Relaxed structures from a DFT study of the aqueous cleavage of the Si-O bond of SiF3-OSi(OSiH3)3 (a cluster model of SiO2) by HF2⁻; 3 further explicit waters

They can include metastable forms and fragments. Learned potentials proposed many of the starting structures.

The reactants' complex (5 F, 16 H, 7 O and 5 Si atoms, charge -1, singlet), relaxed in B3LYP-D4 in a continuum of water:
33
pbc="F F F"
F 3.562 -0.809 -0.427
Si 2.26 -1.201 0.394
F 1.97 -2.72 0.07
F 2.716 -1.116 1.914
O 1.092 -0.189 0.078
Si -0.212 0.741 0.369
O -0.316 1.084 1.938
Si 0.438 1.395 3.375
O -1.546 -0.007 -0.127
Si -2.719 -0.023 -1.296
O 0.017 2.098 -0.497
Si -0.237 3.739 -0.456
F 1.554 -1.466 -2.613
F -0.564 -2.274 -2.343
O 1.668 1.215 -2.867
O -1.32 -3.433 -0.093
O -0.081 -2.226 2.044
H -0.273 2.516 4.028
H 0.369 0.184 4.224
H 1.851 1.761 3.124
H -2.142 0.35 -2.606
H -3.319 -1.371 -1.338
H -3.756 0.969 -0.921
H 0.115 4.253 0.887
H 0.632 4.339 -1.49
H -1.661 4.02 -0.75
H 0.501 -1.863 -2.471
H 1.62 0.238 -2.761
H 1.165 1.563 -2.112
H -1.044 -4.36 -0.154
H -1.018 -3.017 -0.939
H -0.765 -1.738 2.523
H -0.558 -2.654 1.292

The products' complex (5 F, 16 H, 7 O and 5 Si atoms, charge -1, singlet), relaxed in B3LYP-D4 in a continuum of water:
33
pbc="F F F"
F -0.408 1.907 4.023
Si -0.459 1.84 2.335
F -1.346 3.265 2.231
F -1.887 0.895 2.432
O -0.182 -1.509 0.53
Si 0.094 -1.076 -1.019
O -1.156 -0.275 -1.661
Si -2.274 0.931 -1.718
O 1.455 -0.2 -1.049
Si 2.184 1.25 -1.327
O 0.33 -2.418 -1.904
Si 0.234 -3.14 -3.381
F -0.459 1.64 0.653
F 1.022 2.646 2.259
O -2.624 -1.515 1.491
O 3.133 0.306 2.605
O 0.489 0.211 2.455
H -1.625 2.242 -1.93
H -3.1 0.944 -0.491
H -3.149 0.637 -2.88
H 2.769 1.761 -0.069
H 3.272 1.027 -2.31
H 1.217 2.224 -1.88
H -1.013 -2.725 -4.068
H 1.405 -2.753 -4.205
H 0.232 -4.605 -3.173
H -2.481 -0.611 1.849
H 3.508 -0.573 2.432
H -3.315 -1.415 0.819
H 3.494 0.869 1.9
H 1.487 0.285 2.506
H -1.135 -1.63 0.824
H 0.287 -0.437 1.724

An intermediate (5 F, 16 H, 7 O and 5 Si atoms, charge -1, singlet), relaxed in B3LYP-D4 in a continuum of water:
33
pbc="F F F"
F 1.239 -1.61 3.603
Si 0.647 -1.102 2.089
F -0.92 -1.592 2.538
F 0.974 -2.687 1.461
O 0.096 -0.622 0.504
Si -0.645 0.646 -0.093
O -2.177 0.842 0.425
Si -3.441 0.13 1.205
O 0.134 2.057 0.113
Si 0.774 3.103 1.209
O -0.725 0.416 -1.735
Si -1.854 0.796 -2.896
F 0.366 0.466 2.712
F 2.271 -0.641 1.664
O 1.03 -3.211 -1.132
O 3.113 0.112 -0.719
O 1.498 -1.022 -2.299
H -4.677 0.791 0.722
H -3.507 -1.316 0.89
H -3.323 0.332 2.667
H 2.092 2.632 1.688
H -0.148 3.317 2.348
H 0.962 4.393 0.5
H -3.091 0.015 -2.667
H -2.159 2.244 -2.843
H -1.256 0.439 -4.201
H 3.042 1.078 -0.775
H 1.729 -3.873 -1.255
H 2.192 -0.533 -1.689
H 1.322 -1.948 -1.845
H 2.778 -0.128 0.183
H 0.651 -0.507 -2.21
H 1.009 -3.017 -0.161

An intermediate (5 F, 16 H, 7 O and 5 Si atoms, charge -1, singlet), relaxed in B3LYP-D4 in a continuum of water:
33
pbc="F F F"
F -0.539 3.001 -1.202
Si 0.753 2.026 -1.395
F 1.295 2.463 0.156
F 0.203 1.656 -2.967
O 0.679 0.427 -0.98
Si 0.801 -0.383 0.417
O 2.274 -0.288 1.075
Si 3.687 0.555 1.202
O 0.482 -1.943 0.089
Si 0.87 -3.442 0.686
O -0.318 0.15 1.478
Si -0.466 1.298 2.671
F -3.545 1.383 -1.308
F 2.112 2.648 -2.041
O -2.19 0.34 -2.995
O -1.883 -1.991 -1.679
O -2.97 -0.663 0.504
H 4.082 1.085 -0.122
H 4.715 -0.394 1.688
H 3.535 1.661 2.173
H -0.005 -4.418 0.003
H 2.293 -3.736 0.398
H 0.636 -3.47 2.148
H -1.308 0.707 3.735
H -1.131 2.498 2.117
H 0.868 1.643 3.208
H -2.348 -1.636 -0.882
H -2.117 -0.426 0.912
H -1.996 -0.554 -2.598
H -1.324 0.798 -3.059
H -0.966 -2.091 -1.367
H -2.954 0.966 -2.052
H -3.224 0.129 -0.012

An intermediate (5 F, 16 H, 7 O and 5 Si atoms, charge -1, singlet), relaxed in B3LYP-D4 in a continuum of water:
33
pbc="F F F"
F 0.257 -3.083 1.187
Si 0.211 -1.596 1.976
F 0.727 -2.225 3.439
F 1.825 -1.303 1.481
O -0.34 -0.85 0.308
Si -0.789 0.711 -0.02
O -2.117 1.105 0.793
Si -3.26 0.888 1.96
O 0.418 1.741 0.311
Si 1.031 2.672 1.539
O -1.08 0.744 -1.606
Si -0.627 1.24 -3.114
F -1.417 -1.827 2.35
F 0.124 -0.014 2.57
O -0.311 -2.443 -1.616
O 2.734 -0.037 -0.753
O 1.84 -1.498 -2.871
H -4.212 2.017 1.838
H -3.981 -0.385 1.736
H -2.647 0.908 3.304
H 2.222 2.017 2.12
H 0.001 2.913 2.573
H 1.433 3.962 0.932
H -0.829 0.115 -4.052
H -1.478 2.385 -3.514
H 0.795 1.653 -3.102
H 2.254 0.806 -0.756
H -0.337 -1.531 -0.5
H 2.525 -2.149 -3.089
H 0.501 -2.179 -2.136
H 2.413 -0.495 0.054
H 2.216 -0.962 -2.126
H -0.1 -3.303 -1.218

An intermediate (5 F, 16 H, 7 O and 5 Si atoms, charge -1, singlet), relaxed in B3LYP-D4 in a continuum of water:
33
pbc="F F F"
F -2.66 -0.961 -0.452
Si -1.282 -0.088 -0.472
F -1.96 0.998 -1.555
F -0.634 -1.083 0.743
O -0.103 -0.519 -1.548
Si 1.092 -1.623 -1.571
O 2.259 -1.251 -0.511
Si 2.665 -0.437 0.863
O 1.728 -1.629 -3.061
Si 1.622 -0.891 -4.533
O 0.528 -3.111 -1.264
Si 0.039 -4.129 -0.062
F -2.073 4.631 2.584
F -1.344 3.156 4.167
O -0.285 1.082 2.986
O -1.096 1.215 0.62
O -1.755 3.597 0.205
H 2.219 -1.193 2.055
H 4.14 -0.309 0.881
H 2.046 0.907 0.853
H 0.263 -1.077 -5.095
H 2.626 -1.522 -5.419
H 1.907 0.557 -4.395
H 0.359 -5.509 -0.497
H -1.422 -4.005 0.142
H 0.76 -3.826 1.196
H -0.581 0.276 3.437
H -1.712 3.9 3.381
H -0.751 1.113 1.607
H -0.696 1.842 3.481
H -1.394 2.199 0.41
H -2.598 3.666 -0.27
H -1.908 4.021 1.094

An intermediate (5 F, 16 H, 7 O and 5 Si atoms, charge -1, singlet), relaxed in B3LYP-D4 in a continuum of water:
33
pbc="F F F"
F 2.93 -0.79 2.299
Si 1.759 -1.159 1.213
F 2.944 -1.605 0.1
F 0.589 -0.728 2.408
O 1.204 0.038 0.2
Si -0.028 1.086 0.249
O 0.193 2.233 1.373
Si 0.483 2.534 2.968
O -1.452 0.35 0.436
Si -2.394 -0.72 1.258
O -0.074 1.841 -1.203
Si 0.11 3.395 -1.764
F 1.459 -1.983 -2.975
F -2.058 -1.836 -1.892
O -0.639 -0.239 -3.038
O 0.236 -3.297 -1.376
O 1.12 -2.707 1.125
H 0.422 4.002 3.15
H -0.549 1.884 3.808
H 1.828 2.042 3.343
H -3.732 -0.711 0.626
H -1.825 -2.085 1.205
H -2.52 -0.289 2.671
H -0.953 4.259 -1.2
H 1.441 3.914 -1.371
H -0.005 3.33 -3.236
H 0.21 -0.728 -3.111
H -0.447 0.545 -2.48
H -1.491 -1.128 -2.359
H 0.969 -2.564 -2.272
H -0.662 -2.902 -1.411
H 0.364 -2.853 1.714
H 0.567 -3.13 -0.456

An intermediate (5 F, 16 H, 7 O and 5 Si atoms, charge -1, singlet), relaxed in B3LYP-D4 in a continuum of water:
33
pbc="F F F"
F -0.21 1.245 -3.018
Si -0.684 -0.196 -2.298
F -1.796 -0.557 -3.519
F -1.921 0.582 -1.423
O 0.398 -0.032 -0.932
Si 0.3 0.854 0.413
O 0.204 2.441 0.118
Si -0.034 3.718 -0.89
O -0.967 0.415 1.354
Si -2.562 0.815 1.555
O 1.645 0.563 1.275
Si 2.26 -0.006 2.691
F 0.506 -1.082 -3.104
F 1.913 -3.123 0.904
O 2.478 -1.687 -0.935
O -0.744 -2.474 0.971
O -1.266 -1.865 -1.519
H -1.374 3.659 -1.513
H 1.017 3.759 -1.932
H 0.061 4.944 -0.06
H -2.863 2.118 0.921
H -3.419 -0.253 0.996
H -2.803 0.912 3.015
H 2.495 1.131 3.614
H 3.545 -0.681 2.404
H 1.313 -0.958 3.318
H 2.175 -2.527 0.101
H 1.716 -1.043 -1.001
H 2.475 -2.172 -1.776
H -0.797 -1.622 1.439
H -1.05 -2.074 -0.551
H -2.206 -2.059 -1.654
H 0.197 -2.745 1.036
